Relaxed crystal structures

Er2Cu2In (P4/mbm), relaxed in r2SCAN:
{"group": "P4/mbm", "cell": {"a": 7.44, "c": 3.652}, "sites": [["Er", "4g", 0.1717, 0.6717, 0], ["Cu", "4h", 0.3794, 0.8794, 0.5], ["In", "2b", 0, 0, 0.5]]}

La2Cu2In (P4/mbm), relaxed in r2SCAN:
{"group": "P4/mbm", "cell": {"a": 7.837, "c": 3.952}, "sites": [["La", "4g", 0.1787, 0.6787, 0], ["Cu", "4h", 0.3847, 0.8847, 0.5], ["In", "2b", 0, 0, 0.5]]}

Au2In3 (P-3m1), relaxed in r2SCAN:
{"group": "P-3m1", "cell": {"a": 4.573, "c": 6.416}, "sites": [["Au", "2d", "1/3", "2/3", 0.2074], ["In", "1a", 0, 0, 0], ["In", "2d", "1/3", "2/3", 0.6593]]}

Ti2NbAg4Au2In (P4/mmm), relaxed in r2SCAN:
{"group": "P4/mmm", "cell": {"a": 3.321, "c": 16.075}, "sites": [["Nb", "1a", 0, 0, 0], ["Ti", "2h", 0.5, 0.5, 0.0974], ["Au", "2g", 0, 0, 0.1893], ["Ag", "2h", 0.5, 0.5, 0.2916], ["Ag", "2g", 0, 0, 0.3887], ["In", "1d", 0.5, 0.5, 0.5]]}

Ti3Cu5ZnIn (R3m), relaxed in r2SCAN:
{"group": "R3m", "cell": {"a": 4.282, "c": 26.651}, "sites": [["Ti", "3a", 0, 0, 0], ["Cu", "3a", 0, 0, 0.1062], ["Ti", "3a", 0, 0, 0.2058], ["Cu", "3a", 0, 0, 0.3007], ["In", "3a", 0, 0, 0.402], ["Cu", "3a", 0, 0, 0.5064], ["Zn", "3a", 0, 0, 0.6025], ["Cu", "3a", 0, 0, 0.6974], ["Ti", "3a", 0, 0, 0.8019], ["Cu", "3a", 0, 0, 0.9024]]}

Mg2Nb2Ag5In (P4mm), relaxed in PBEsol:
{"group": "P4mm", "cell": {"a": 3.402, "c": 15.429}, "sites": [["Nb", "1a", 0, 0, 0], ["Nb", "1b", 0.5, 0.5, 0.081], ["In", "1a", 0, 0, 0.1966], ["Ag", "1b", 0.5, 0.5, 0.2975], ["Ag", "1a", 0, 0, 0.3985], ["Mg", "1b", 0.5, 0.5, 0.495], ["Ag", "1a", 0, 0, 0.5921], ["Ag", "1b", 0.5, 0.5, 0.6897], ["Mg", "1a", 0, 0, 0.7873], ["Ag", "1b", 0.5, 0.5, 0.8863]]}

Zr3Cu5ZnIn (R3m), relaxed in r2SCAN:
{"group": "R3m", "cell": {"a": 4.439, "c": 28.002}, "sites": [["Zr", "3a", 0, 0, 0], ["Cu", "3a", 0, 0, 0.1033], ["Zr", "3a", 0, 0, 0.2089], ["Cu", "3a", 0, 0, 0.3025], ["In", "3a", 0, 0, 0.4009], ["Cu", "3a", 0, 0, 0.5076], ["Zn", "3a", 0, 0, 0.6043], ["Cu", "3a", 0, 0, 0.6977], ["Zr", "3a", 0, 0, 0.7985], ["Cu", "3a", 0, 0, 0.9029]]}

Mg4In (I4/m), relaxed in r2SCAN:
{"group": "I4/m", "cell": {"a": 7.086, "c": 4.481}, "sites": [["In", "2a", 0, 0, 0], ["Mg", "8h", 0.199, 0.3981, 0]]}

Au2In3 (P63/mmc), relaxed in r2SCAN:
{"group": "P6_3/mmc", "cell": {"a": 4.462, "c": 13.434}, "sites": [["Au", "4f", "1/3", "2/3", 0.1454], ["In", "2b", 0, 0, 0.25], ["In", "4f", "1/3", "2/3", 0.5688]]}
